Relaxed structures from a DFT study of these cases:
- MoO2Cl2 adsorbed on a full inhibitor layer of chlorotrimethylsilane (bound by SiMe3Cl + H* → SiC3H9* + HCl; 2.7 per nm²) on amorphous Al2O3 with 7.2 OH per nm²
- the reaction O-H* + MoO2Cl2 → O-MoO2Cl* + HCl at a full inhibitor layer of chlorotrimethylsilane (bound by SiMe3Cl + H* → SiC3H9* + HCl; 2.7 per nm²) on amorphous Al2O3 with 7.2 OH per nm²
- the reaction O-[C3H9Si]* + MoO2Cl2 → O-MoOCl2(O[C3H9Si])* at a full inhibitor layer of chlorotrimethylsilane (bound by SiMe3Cl + H* → SiC3H9* + HCl; 2.7 per nm²) on amorphous Al2O3 with 7.2 OH per nm²
- MoO2Cl2 adsorbed on a full inhibitor layer of chlorotrimethylsilane (bound by SiMe3Cl + H* → SiC3H9* + HCl; 2.7 per nm²), less one molecule per cell, on amorphous Al2O3 with 7.2 OH per nm²
- the reaction O-H* + MoO2Cl2 → O-MoO2Cl* + HCl at a full inhibitor layer of chlorotrimethylsilane (bound by SiMe3Cl + H* → SiC3H9* + HCl; 2.7 per nm²), less one molecule per cell, on amorphous Al2O3 with 7.2 OH per nm²
- the reaction O-[C3H9Si]* + MoO2Cl2 → O-MoO2Cl* + [C3H9Si]Cl at a full inhibitor layer of chlorotrimethylsilane (bound by SiMe3Cl + H* → SiC3H9* + HCl; 2.7 per nm²), less one molecule per cell, on amorphous Al2O3 with 7.2 OH per nm²

They can include metastable forms and reference structures, such as a clean host or a free molecule. Learned potentials proposed many of the starting structures, and made any amorphous part.

A slab (Al36C9Cl2H38MoO63Si3), relaxed in r2SCAN+rVV10 with the first 52 atoms held:
152
Lattice="10.3634 0 0 -0.0736 10.699 0 0 0 30" pbc="T T F"
H 0.559 4.656 6
H 9.607 0.713 6.199
H 5.632 10.403 6.731
O 0.467 5.129 6.829
O 9.748 10.666 6.761
H 9.216 6.821 7.071
O 5.081 10.394 7.52
H 5.85 3.325 7.611
H 1.074 0.032 7.696
O 8.667 6.339 7.703
O 9.895 2.857 7.856
O 7.309 9.059 7.923
O 7.394 1.112 8.008
O 5.21 2.731 8.013
O 2.407 3.369 8.13
Al 9.449 4.684 8.081
Al 1.776 5.05 8.104
O 2.843 6.349 8.106
Al 8.641 10.293 8.097
O 1.708 0.529 8.281
Al 1.059 2.227 8.485
Al 5.694 1.061 8.626
O 7.882 4.029 8.639
O 9.609 8.793 8.656
Al 8.473 2.212 8.85
Al 5.698 9.097 8.78
Al 8.071 7.672 8.858
O 3.776 9.044 9.201
Al 3.864 3.176 9.336
O 0.419 4.942 9.326
O 9.387 0.712 9.424
Al 3.141 7.388 9.432
O 4.031 1.361 9.509
O 6.329 7.542 9.528
Al 2.936 10.63 9.5
O 5.972 10.427 9.972
Al 6.879 4.149 10.114
O 0.801 2.328 10.245
O 5.134 4.168 10.174
Al 10.305 8.272 10.16
O 1.593 7.613 10.329
O 9.011 7.104 10.36
O 7.605 2.534 10.503
O 2.728 4.054 10.619
Al 0.226 0.58 10.739
O 4.096 6.629 10.674
Al 0.954 4.024 10.781
O 1.936 10.629 10.955
O 7.274 5.504 11.122
Al 5.875 6.843 11.183
O 9.971 9.604 11.252
Al 4.009 4.947 11.604
Al 5.899 10.114 11.636
Al 8.888 5.935 11.722
O 10.044 4.538 11.959
Al 8.025 1.82 12.084
Al 1.988 7.259 12.075
O 9.746 1.326 12.215
O 6.377 8.444 12.199
O 4.39 10.523 12.473
O 6.883 0.567 12.57
O 2.467 5.639 12.556
O 5.235 5.976 12.616
O 4.531 3.561 12.739
O 0.258 7.412 12.654
Al 2.554 10.393 12.696
Al 10.096 9.122 12.898
O 2.725 8.529 13.053
O 7.681 3.124 13.203
O 2.302 1.436 13.304
O 0.87 10.231 13.546
O 8.594 5.911 13.551
Al 0.393 1.212 13.715
Al 3.499 2.593 13.797
Al 6.03 3.342 13.754
Al 9.61 4.333 13.831
Al 7.062 8.488 13.883
Al 5.339 0.239 14.006
O 8.81 8.627 13.956
Al 2.264 5.342 14.299
Al 5.142 6.138 14.318
O 0.287 2.904 14.379
Al 9.968 7.007 14.427
O 5.08 1.912 14.463
O 0.542 5.48 14.529
H 1.218 3.252 14.67
O 2.646 3.733 14.789
O 3.494 6.563 14.837
O 6.592 9.991 14.77
O 9.37 0.933 14.938
O 6.042 4.706 14.881
O 6.482 7.152 14.853
Al 2.858 8.32 14.925
O 3.816 10.023 14.851
O 0.998 8.039 15.153
Al 7.616 5.629 15.271
O 8.639 4.113 15.417
Al 8.02 10.648 15.64
H 3.693 10.259 15.783
Al 9.116 2.48 15.926
O 8.931 6.791 15.942
H 0.768 8.347 16.039
H 2.36 1.585 16.294
H 8.668 7.685 16.265
H 1.374 0.109 16.362
O 7.56 1.488 16.498
O 3.1 8.507 16.682
O 8.58 9.395 16.71
H 4.338 2.446 16.855
C 1.935 0.831 16.964
H 5.511 3.732 16.977
H 5.333 10.069 17.151
H 2.763 5.324 17.268
O 7.049 5.53 17.279
O 10.052 2.502 17.371
H 2.751 0.293 17.451
C 5.142 2.838 17.477
H 4.39 5.896 17.585
H 8.218 9.307 17.593
H 0.394 6.983 17.711
Si 6.478 1.591 17.781
C 3.36 5.936 17.95
Si 2.758 7.702 18.045
C 5.673 10.598 18.044
H 0.48 8.704 18.103
Si 0.819 1.683 18.196
C 0.906 7.723 18.331
H 4.705 3.136 18.434
H 6.364 9.934 18.569
H 4.878 0.013 18.697
H 2.286 3.628 18.679
Mo 7.554 6.002 18.84
H 3.335 5.459 18.932
O 7.725 7.668 18.862
H 9.638 10.478 18.908
H 8.164 2.779 19.181
C 7.384 2.036 19.348
C 1.846 2.82 19.262
C 0.099 0.417 19.377
Cl 9.483 5.059 19.378
H 0.66 7.512 19.375
H 4.634 8.465 19.528
C 3.544 8.465 19.567
H 2.662 2.257 19.724
H 3.215 9.493 19.735
H 7.875 1.159 19.77
H 0.821 10.465 19.751
H 6.681 2.416 20.093
H 1.258 3.258 20.073
H 10.009 0.906 20.241
Cl 6.006 5.46 20.35
H 3.242 7.881 20.442

A slab (Al36C9Cl2H38MoO63Si3), relaxed in r2SCAN+rVV10 with the first 52 atoms held:
152
Lattice="10.3634 0 0 -0.0736 10.699 0 0 0 30" pbc="T T F"
H 0.559 4.656 6
H 9.607 0.713 6.199
H 5.632 10.403 6.731
O 0.467 5.129 6.829
O 9.748 10.666 6.761
H 9.216 6.821 7.071
O 5.081 10.394 7.52
H 5.85 3.325 7.611
H 1.074 0.032 7.696
O 8.667 6.339 7.703
O 9.895 2.857 7.856
O 7.309 9.059 7.923
O 7.394 1.112 8.008
O 5.21 2.731 8.013
O 2.407 3.369 8.13
Al 9.449 4.684 8.081
Al 1.776 5.05 8.104
O 2.843 6.349 8.106
Al 8.641 10.293 8.097
O 1.708 0.529 8.281
Al 1.059 2.227 8.485
Al 5.694 1.061 8.626
O 7.882 4.029 8.639
O 9.609 8.793 8.656
Al 8.473 2.212 8.85
Al 5.698 9.097 8.78
Al 8.071 7.672 8.858
O 3.776 9.044 9.201
Al 3.864 3.176 9.336
O 0.419 4.942 9.326
O 9.387 0.712 9.424
Al 3.141 7.388 9.432
O 4.031 1.361 9.509
O 6.329 7.542 9.528
Al 2.936 10.63 9.5
O 5.972 10.427 9.972
Al 6.879 4.149 10.114
O 0.801 2.328 10.245
O 5.134 4.168 10.174
Al 10.305 8.272 10.16
O 1.593 7.613 10.329
O 9.011 7.104 10.36
O 7.605 2.534 10.503
O 2.728 4.054 10.619
Al 0.226 0.58 10.739
O 4.096 6.629 10.674
Al 0.954 4.024 10.781
O 1.936 10.629 10.955
O 7.274 5.504 11.122
Al 5.875 6.843 11.183
O 9.971 9.604 11.252
Al 4.009 4.947 11.604
Al 5.907 10.111 11.635
Al 8.889 5.938 11.721
O 10.042 4.54 11.955
Al 8.029 1.82 12.083
Al 1.983 7.259 12.076
O 9.75 1.327 12.21
O 6.388 8.439 12.195
O 4.401 10.523 12.471
O 6.888 0.567 12.571
O 2.473 5.645 12.567
O 5.229 5.984 12.625
O 0.25 7.41 12.65
O 4.539 3.561 12.735
Al 2.567 10.397 12.689
Al 10.104 9.122 12.901
O 2.724 8.53 13.049
O 7.682 3.128 13.194
O 2.317 1.44 13.305
O 8.589 5.917 13.547
O 0.887 10.232 13.535
Al 0.413 1.214 13.703
Al 3.511 2.599 13.801
Al 6.034 3.348 13.754
Al 9.599 4.332 13.823
Al 7.064 8.47 13.881
Al 5.366 0.241 14.003
O 8.814 8.647 13.974
O 0.293 2.91 14.349
Al 2.259 5.352 14.31
Al 5.131 6.143 14.33
Al 9.952 6.998 14.43
O 5.093 1.913 14.463
O 0.535 5.476 14.53
H 1.212 3.26 14.65
O 2.663 3.746 14.79
O 3.853 10.018 14.845
O 6.62 9.979 14.761
O 9.408 0.919 14.92
O 6.025 4.704 14.893
O 3.483 6.584 14.873
O 6.476 7.148 14.865
Al 2.832 8.345 14.918
O 0.974 8.039 15.134
Al 7.602 5.613 15.301
O 8.622 4.092 15.398
Al 8.087 10.585 15.608
H 3.731 10.23 15.785
Al 9.108 2.458 15.908
O 8.921 6.767 15.942
H 0.746 8.38 16.008
H 2.29 1.475 16.097
H 8.668 7.645 16.309
O 7.609 1.413 16.483
O 2.975 8.642 16.673
O 8.633 9.359 16.731
H 1.423 0.104 16.809
H 4.484 2.371 16.925
C 2.022 0.988 17.04
H 5.525 9.916 16.998
H 5.664 3.629 17.177
O 10.044 2.542 17.338
O 7.05 5.465 17.301
H 2.518 4.066 17.417
H 2.945 0.646 17.512
H 4.099 5.881 17.46
H 0.794 6.46 17.518
C 5.275 2.702 17.596
H 8.344 9.393 17.644
Si 6.582 1.411 17.806
C 5.727 10.42 17.945
Si 1.063 2.193 18.099
Si 2.78 7.915 18.101
H 0.313 8.037 18.161
C 4.088 6.592 18.287
H 5.043 7.134 18.301
C 1.048 7.227 18.252
C 2.078 3.736 18.361
H 4.77 10.537 18.456
H 4.824 2.924 18.565
H 6.322 9.735 18.555
H 1.476 4.556 18.75
Mo 7.389 5.855 18.932
H 2.891 3.567 19.07
O 7.508 7.521 19.081
H 3.974 6.041 19.219
H 8.146 2.598 19.348
H 0.927 6.804 19.25
C 7.56 1.681 19.365
H 2.519 10.037 19.403
H 8.266 0.862 19.518
Cl 9.344 4.981 19.462
C 2.961 9.055 19.581
H 0.248 0.444 19.69
C 0.724 1.424 19.775
H 3.997 9.196 19.889
H 6.888 1.709 20.227
H 1.656 1.289 20.332
H 0.07 2.058 20.379
H 2.428 8.616 20.43
Cl 6.056 4.953 20.499

A slab (Al36C9H38O61Si3), relaxed in r2SCAN+rVV10 with the first 52 atoms held:
147
Lattice="10.3634 0 0 -0.0736 10.699 0 0 0 27.5" pbc="T T F"
H 0.559 4.656 6
H 9.607 0.713 6.199
H 5.632 10.403 6.731
O 0.467 5.129 6.829
O 9.748 10.666 6.761
H 9.216 6.821 7.071
O 5.081 10.394 7.52
H 5.85 3.325 7.611
H 1.074 0.032 7.696
O 8.667 6.339 7.703
O 9.895 2.857 7.856
O 7.309 9.059 7.923
O 7.394 1.112 8.008
O 5.21 2.731 8.013
O 2.407 3.369 8.13
Al 9.449 4.684 8.081
Al 1.776 5.05 8.104
O 2.843 6.349 8.106
Al 8.641 10.293 8.097
O 1.708 0.529 8.281
Al 1.059 2.227 8.485
Al 5.694 1.061 8.626
O 7.882 4.029 8.639
O 9.609 8.793 8.656
Al 8.473 2.212 8.85
Al 5.698 9.097 8.78
Al 8.071 7.672 8.858
O 3.776 9.044 9.201
Al 3.864 3.176 9.336
O 0.419 4.942 9.326
O 9.387 0.712 9.424
Al 3.141 7.388 9.432
O 4.031 1.361 9.509
O 6.329 7.542 9.528
Al 2.936 10.63 9.5
O 5.972 10.427 9.972
Al 6.879 4.149 10.114
O 0.801 2.328 10.245
O 5.134 4.168 10.174
Al 10.305 8.272 10.16
O 1.593 7.613 10.329
O 9.011 7.104 10.36
O 7.605 2.534 10.503
O 2.728 4.054 10.619
Al 0.226 0.58 10.739
O 4.096 6.629 10.674
Al 0.954 4.024 10.781
O 1.936 10.629 10.955
O 7.274 5.504 11.122
Al 5.875 6.843 11.183
O 9.971 9.604 11.252
Al 4.009 4.947 11.604
Al 5.889 10.117 11.639
Al 8.892 5.93 11.704
O 10.053 4.541 11.957
Al 8.014 1.815 12.087
Al 1.985 7.268 12.082
O 9.741 1.328 12.214
O 6.375 8.449 12.199
O 4.388 10.533 12.487
O 6.887 0.55 12.577
O 2.467 5.646 12.559
O 5.236 5.971 12.619
O 4.519 3.567 12.748
O 0.264 7.422 12.669
Al 2.551 10.394 12.695
Al 10.09 9.125 12.899
O 2.724 8.534 13.064
O 7.633 3.124 13.176
O 2.304 1.43 13.309
O 8.61 5.918 13.519
O 0.868 10.229 13.544
Al 0.388 1.208 13.718
Al 3.494 2.588 13.801
Al 6.01 3.342 13.765
Al 9.665 4.347 13.819
Al 7.064 8.511 13.883
Al 5.348 0.238 14.027
O 8.815 8.616 13.971
Al 2.263 5.354 14.302
Al 5.128 6.146 14.323
O 0.308 2.91 14.359
O 5.072 1.916 14.474
O 0.544 5.502 14.537
Al 9.96 7.033 14.461
H 1.248 3.25 14.657
O 2.641 3.74 14.78
O 6.488 7.147 14.814
O 6.616 10.002 14.794
O 9.37 0.946 14.932
O 6.039 4.716 14.907
O 3.488 6.566 14.852
Al 2.852 8.331 14.938
O 3.865 9.995 14.873
Al 7.637 5.623 15.104
O 0.992 8.037 15.19
O 8.634 4.116 15.348
Al 8.03 10.669 15.679
H 3.818 10.152 15.831
Al 9.123 2.505 15.908
O 8.858 6.729 15.944
H 2.14 1.101 16.01
H 0.834 8.262 16.115
H 8.579 7.571 16.358
O 7.601 1.522 16.509
O 3.082 8.522 16.687
H 0.864 10.697 16.68
O 8.509 9.409 16.782
C 1.734 0.701 16.946
H 4.481 1.595 16.93
H 2.527 3.867 17.212
H 5.143 0.013 17.421
H 2.525 0.126 17.424
O 10.043 2.582 17.353
H 6.148 4.133 17.378
H 4.123 5.612 17.391
H 0.996 6.316 17.621
C 5.052 1.07 17.696
H 8.813 9.644 17.66
Si 6.739 1.808 17.925
H 5.304 6.813 17.935
Si 1.06 2.064 18.032
C 4.319 6.381 18.141
Si 3.029 7.733 18.104
C 2.271 3.469 18.196
C 6.7 3.644 18.183
H 7.713 4.055 18.223
H 0.565 7.872 18.339
C 1.297 7.055 18.369
H 4.48 1.1 18.627
H 3.198 3.162 18.685
H 1.837 4.279 18.787
H 6.2 3.895 19.122
H 4.37 5.884 19.113
C 7.564 0.942 19.349
H 7.41 10.554 19.267
H 8.614 1.218 19.42
H 1.194 6.585 19.351
H 4.408 9.315 19.442
C 3.395 8.912 19.512
H 2.699 9.753 19.53
H 0.275 0.39 19.741
C 0.79 1.353 19.747
H 1.761 1.195 20.226
H 7.081 1.227 20.288
H 0.222 2.033 20.388
H 3.313 8.397 20.473

A slab (Al36C9H38O61Si3), relaxed in r2SCAN+rVV10 with the first 52 atoms held:
147
Lattice="10.3634 0 0 -0.0736 10.699 0 0 0 27.5" pbc="T T F"
H 0.559 4.656 6
H 9.607 0.713 6.199
H 5.632 10.403 6.731
O 0.467 5.129 6.829
O 9.748 10.666 6.761
H 9.216 6.821 7.071
O 5.081 10.394 7.52
H 5.85 3.325 7.611
H 1.074 0.032 7.696
O 8.667 6.339 7.703
O 9.895 2.857 7.856
O 7.309 9.059 7.923
O 7.394 1.112 8.008
O 5.21 2.731 8.013
O 2.407 3.369 8.13
Al 9.449 4.684 8.081
Al 1.776 5.05 8.104
O 2.843 6.349 8.106
Al 8.641 10.293 8.097
O 1.708 0.529 8.281
Al 1.059 2.227 8.485
Al 5.694 1.061 8.626
O 7.882 4.029 8.639
O 9.609 8.793 8.656
Al 8.473 2.212 8.85
Al 5.698 9.097 8.78
Al 8.071 7.672 8.858
O 3.776 9.044 9.201
Al 3.864 3.176 9.336
O 0.419 4.942 9.326
O 9.387 0.712 9.424
Al 3.141 7.388 9.432
O 4.031 1.361 9.509
O 6.329 7.542 9.528
Al 2.936 10.63 9.5
O 5.972 10.427 9.972
Al 6.879 4.149 10.114
O 0.801 2.328 10.245
O 5.134 4.168 10.174
Al 10.305 8.272 10.16
O 1.593 7.613 10.329
O 9.011 7.104 10.36
O 7.605 2.534 10.503
O 2.728 4.054 10.619
Al 0.226 0.58 10.739
O 4.096 6.629 10.674
Al 0.954 4.024 10.781
O 1.936 10.629 10.955
O 7.274 5.504 11.122
Al 5.875 6.843 11.183
O 9.971 9.604 11.252
Al 4.009 4.947 11.604
Al 5.888 10.117 11.639
Al 8.893 5.93 11.702
O 10.052 4.539 11.955
Al 8.014 1.815 12.087
Al 1.985 7.266 12.083
O 9.742 1.329 12.212
O 6.374 8.451 12.202
O 4.387 10.526 12.492
O 6.886 0.552 12.575
O 2.469 5.645 12.561
O 5.234 5.972 12.619
O 4.519 3.565 12.748
O 0.259 7.417 12.662
Al 2.55 10.393 12.694
Al 10.091 9.122 12.9
O 2.719 8.534 13.067
O 7.64 3.125 13.179
O 2.302 1.43 13.307
O 8.607 5.911 13.516
O 0.868 10.229 13.544
Al 0.39 1.208 13.713
Al 3.492 2.589 13.802
Al 6.012 3.341 13.763
Al 9.659 4.341 13.817
Al 7.062 8.518 13.888
Al 5.343 0.234 14.03
O 8.812 8.614 13.965
Al 2.262 5.353 14.305
Al 5.126 6.151 14.322
O 0.307 2.909 14.354
O 5.073 1.912 14.47
O 0.541 5.499 14.532
Al 9.955 7.027 14.454
H 1.241 3.248 14.665
O 2.646 3.742 14.787
O 6.484 7.153 14.815
O 6.617 10.014 14.801
O 9.373 0.938 14.929
O 6.045 4.721 14.896
O 3.484 6.574 14.852
Al 2.838 8.331 14.947
O 3.859 9.992 14.889
Al 7.638 5.621 15.096
O 0.973 8.045 15.176
O 8.637 4.11 15.362
Al 8.038 10.67 15.693
H 3.774 10.192 15.835
Al 9.16 2.499 15.908
O 8.853 6.725 15.936
H 0.789 8.317 16.085
H 2.631 1.818 16.339
H 8.581 7.579 16.334
H 1.722 0.288 16.444
O 7.642 1.523 16.559
H 4.666 2.662 16.723
O 3.017 8.526 16.707
O 8.559 9.377 16.743
C 2.222 1.072 17.024
O 10.18 2.545 17.276
H 5.696 3.952 17.317
H 3.838 5.44 17.286
H 0.87 6.286 17.507
H 3.05 0.603 17.565
C 5.303 2.962 17.551
H 5.492 10.25 17.609
H 5.122 6.578 17.712
H 8.539 9.503 17.692
Si 6.679 1.786 17.919
C 4.133 6.208 18.004
Si 2.925 7.635 18.064
Si 0.997 1.897 18.172
C 1.18 6.982 18.293
H 0.449 7.799 18.318
C 6.014 0.12 18.43
H 4.679 3.064 18.442
H 2.281 3.984 18.534
H 9.959 10.598 18.835
H 6.702 10.183 18.89
H 8.183 3.452 18.963
H 4.236 5.725 18.98
H 5.233 0.266 19.18
C 1.822 3.232 19.179
H 1.091 6.449 19.244
C 0.361 0.574 19.345
C 7.68 2.539 19.29
H 2.977 9.683 19.494
C 3.372 8.668 19.561
H 8.441 1.865 19.676
H 4.455 8.742 19.675
H 1.115 10.662 19.713
H 2.597 2.825 19.834
H 1.086 3.738 19.809
H 7.006 2.801 20.112
H 10.218 0.986 20.219
H 2.975 8.214 20.472

A slab (Al36C9Cl2H38MoO63Si3), relaxed in r2SCAN+rVV10 with the first 52 atoms held:
152
Lattice="10.3634 0 0 -0.0736 10.699 0 0 0 30" pbc="T T F"
H 0.559 4.656 6
H 9.607 0.713 6.199
H 5.632 10.403 6.731
O 0.467 5.129 6.829
O 9.748 10.666 6.761
H 9.216 6.821 7.071
O 5.081 10.394 7.52
H 5.85 3.325 7.611
H 1.074 0.032 7.696
O 8.667 6.339 7.703
O 9.895 2.857 7.856
O 7.309 9.059 7.923
O 7.394 1.112 8.008
O 5.21 2.731 8.013
O 2.407 3.369 8.13
Al 9.449 4.684 8.081
Al 1.776 5.05 8.104
O 2.843 6.349 8.106
Al 8.641 10.293 8.097
O 1.708 0.529 8.281
Al 1.059 2.227 8.485
Al 5.694 1.061 8.626
O 7.882 4.029 8.639
O 9.609 8.793 8.656
Al 8.473 2.212 8.85
Al 5.698 9.097 8.78
Al 8.071 7.672 8.858
O 3.776 9.044 9.201
Al 3.864 3.176 9.336
O 0.419 4.942 9.326
O 9.387 0.712 9.424
Al 3.141 7.388 9.432
O 4.031 1.361 9.509
O 6.329 7.542 9.528
Al 2.936 10.63 9.5
O 5.972 10.427 9.972
Al 6.879 4.149 10.114
O 0.801 2.328 10.245
O 5.134 4.168 10.174
Al 10.305 8.272 10.16
O 1.593 7.613 10.329
O 9.011 7.104 10.36
O 7.605 2.534 10.503
O 2.728 4.054 10.619
Al 0.226 0.58 10.739
O 4.096 6.629 10.674
Al 0.954 4.024 10.781
O 1.936 10.629 10.955
O 7.274 5.504 11.122
Al 5.875 6.843 11.183
O 9.971 9.604 11.252
Al 4.009 4.947 11.604
Al 5.878 10.12 11.643
Al 8.893 5.92 11.702
O 10.063 4.54 11.955
Al 8.007 1.812 12.09
Al 2.003 7.283 12.078
O 9.726 1.307 12.218
O 6.38 8.461 12.207
O 4.377 10.541 12.503
O 6.872 0.552 12.583
O 2.476 5.651 12.551
O 5.236 5.975 12.611
O 0.286 7.436 12.657
Al 2.537 10.391 12.694
O 4.497 3.593 12.788
Al 10.096 9.139 12.902
O 2.748 8.532 13.076
O 7.618 3.116 13.177
O 2.297 1.431 13.302
O 8.629 5.925 13.506
O 0.876 10.238 13.538
Al 0.353 1.213 13.748
Al 3.507 2.542 13.773
Al 6.016 3.343 13.788
Al 9.689 4.327 13.832
Al 7.094 8.537 13.89
Al 5.344 0.226 14.041
O 8.841 8.595 13.981
Al 2.271 5.389 14.281
Al 5.162 6.167 14.313
O 0.212 2.873 14.397
Al 9.978 7.038 14.412
O 5.06 1.911 14.481
O 0.569 5.503 14.528
H 1.615 3.332 14.816
O 2.58 3.705 14.772
O 6.533 7.154 14.789
O 6.624 10.02 14.811
O 6.043 4.73 14.892
O 3.515 6.537 14.853
O 3.896 9.965 14.922
O 9.392 0.839 15.003
Al 2.875 8.322 14.968
Al 7.647 5.633 15.106
O 1.019 8.039 15.158
O 8.64 4.155 15.362
Al 8.019 0.079 15.758
Al 9.245 2.537 15.844
O 8.94 6.709 15.928
H 3.878 10.11 15.884
H 2.083 0.982 16.029
H 0.861 8.21 16.095
O 7.602 1.686 16.46
H 9.439 6.188 16.572
O 3.099 8.433 16.723
H 0.854 10.604 16.811
C 1.727 0.627 17.004
H 4.512 1.459 16.988
H 1.206 5.918 17.123
O 8.141 9.664 17.113
H 5.683 4.148 17.153
O 10.141 2.635 17.304
H 2.75 3.763 17.297
H 5.29 10.664 17.443
H 2.547 0.087 17.476
C 5.172 1.005 17.729
O 6.925 7.081 17.714
H 0.301 7.334 17.736
H 4.312 5.763 17.833
Si 6.734 2.02 17.872
H 7.266 4.413 17.918
C 1.154 6.675 17.911
C 6.346 3.823 17.952
Si 1.089 2.041 18.055
Si 2.743 7.657 18.116
C 2.403 3.352 18.247
Mo 7.653 8.451 18.38
C 4.039 6.439 18.644
H 4.633 0.97 18.678
H 3.274 2.964 18.78
H 2.004 4.175 18.842
H 0.929 6.154 18.845
H 5.868 4.056 18.907
H 4.951 6.912 19.001
H 8.244 0.641 19.325
O 9.025 7.936 19.25
H 1.507 9.433 19.337
C 7.743 1.606 19.369
H 8.514 2.369 19.481
H 3.646 5.826 19.46
C 2.441 8.887 19.485
H 3.249 9.618 19.564
H 0.072 0.558 19.814
C 0.743 1.417 19.78
Cl 6.185 9.244 19.9
H 9.158 6.281 19.971
H 1.686 1.113 20.244
H 7.116 1.618 20.264
H 0.313 2.205 20.403
Cl 9.132 5.05 20.399
H 2.368 8.372 20.447

A slab (Al36C9ClH37MoO63Si3), relaxed in r2SCAN+rVV10 with the first 52 atoms held:
150
Lattice="10.3634 0 0 -0.0736 10.699 0 0 0 30" pbc="T T F"
H 0.559 4.656 6
H 9.607 0.713 6.199
H 5.632 10.403 6.731
O 0.467 5.129 6.829
O 9.748 10.666 6.761
H 9.216 6.821 7.071
O 5.081 10.394 7.52
H 5.85 3.325 7.611
H 1.074 0.032 7.696
O 8.667 6.339 7.703
O 9.895 2.857 7.856
O 7.309 9.059 7.923
O 7.394 1.112 8.008
O 5.21 2.731 8.013
O 2.407 3.369 8.13
Al 9.449 4.684 8.081
Al 1.776 5.05 8.104
O 2.843 6.349 8.106
Al 8.641 10.293 8.097
O 1.708 0.529 8.281
Al 1.059 2.227 8.485
Al 5.694 1.061 8.626
O 7.882 4.029 8.639
O 9.609 8.793 8.656
Al 8.473 2.212 8.85
Al 5.698 9.097 8.78
Al 8.071 7.672 8.858
O 3.776 9.044 9.201
Al 3.864 3.176 9.336
O 0.419 4.942 9.326
O 9.387 0.712 9.424
Al 3.141 7.388 9.432
O 4.031 1.361 9.509
O 6.329 7.542 9.528
Al 2.936 10.63 9.5
O 5.972 10.427 9.972
Al 6.879 4.149 10.114
O 0.801 2.328 10.245
O 5.134 4.168 10.174
Al 10.305 8.272 10.16
O 1.593 7.613 10.329
O 9.011 7.104 10.36
O 7.605 2.534 10.503
O 2.728 4.054 10.619
Al 0.226 0.58 10.739
O 4.096 6.629 10.674
Al 0.954 4.024 10.781
O 1.936 10.629 10.955
O 7.274 5.504 11.122
Al 5.875 6.843 11.183
O 9.971 9.604 11.252
Al 4.009 4.947 11.604
Al 5.886 10.134 11.641
Al 8.889 5.918 11.725
O 10.051 4.531 11.962
Al 8.022 1.829 12.094
Al 2.015 7.276 12.064
O 9.734 1.312 12.215
O 6.376 8.458 12.184
O 2.464 5.641 12.541
O 4.382 10.549 12.498
O 6.872 0.581 12.573
O 5.243 5.973 12.613
O 0.294 7.435 12.641
Al 2.545 10.394 12.689
O 4.511 3.594 12.793
Al 10.109 9.142 12.898
O 2.765 8.529 13.05
O 7.667 3.129 13.219
O 2.298 1.439 13.306
O 0.888 10.242 13.53
O 8.626 5.922 13.555
Al 0.359 1.219 13.742
Al 3.517 2.545 13.777
Al 6.033 3.348 13.8
Al 7.092 8.496 13.846
Al 9.598 4.31 13.869
Al 5.343 0.225 14.036
O 8.841 8.595 13.962
Al 2.251 5.376 14.268
Al 5.177 6.145 14.315
O 0.168 2.864 14.432
Al 9.984 7.023 14.356
O 5.072 1.91 14.484
O 0.549 5.482 14.541
H 1.602 3.326 14.819
O 2.564 3.695 14.772
O 3.516 6.512 14.817
O 6.531 7.161 14.812
O 6.611 9.98 14.754
O 6.013 4.704 14.933
Al 2.901 8.3 14.93
O 3.874 9.972 14.904
O 9.399 0.797 14.977
O 1.049 8.031 15.113
Al 7.566 5.599 15.415
O 8.621 4.134 15.477
Al 7.998 10.625 15.687
Al 9.222 2.465 15.876
H 3.866 10.116 15.866
O 9.099 6.78 15.99
H 0.87 8.25 16.036
H 1.926 0.67 16.054
O 7.621 1.467 16.51
H 9.669 6.168 16.488
O 3.176 8.354 16.683
O 8.239 9.271 16.813
H 4.496 1.259 16.941
H 0.678 10.366 16.901
C 1.584 0.363 17.049
H 1.255 5.796 17.074
O 7.109 6.171 17.17
H 2.756 3.42 17.279
H 5.222 10.398 17.306
O 10.101 2.49 17.356
H 5.843 3.9 17.382
H 4.029 5.336 17.36
H 2.324 10.508 17.518
C 5.126 0.722 17.654
H 0.485 7.277 17.725
Mo 7.811 7.724 17.692
Si 6.72 1.653 17.924
C 1.277 6.546 17.871
Si 2.927 7.427 18
Si 1.023 1.816 18.084
C 2.394 3.066 18.246
C 6.393 3.442 18.203
C 4.125 6.021 18.206
H 7.328 3.99 18.335
H 5.171 6.28 18.297
H 4.569 0.64 18.59
H 3.249 2.665 18.795
H 2.034 3.936 18.797
H 1.04 6.04 18.809
O 9.006 7.397 18.818
H 5.802 3.579 19.112
H 3.847 5.453 19.098
Cl 6.204 8.519 19.061
H 8.149 0.032 19.18
C 7.658 0.984 19.379
C 2.8 8.517 19.517
H 1.825 9.014 19.539
H 3.565 9.294 19.546
H 8.424 1.702 19.672
H 0.02 0.321 19.837
C 0.689 1.182 19.811
H 6.984 0.839 20.227
H 1.641 0.87 20.251
H 2.887 7.928 20.433
H 0.269 1.954 20.46
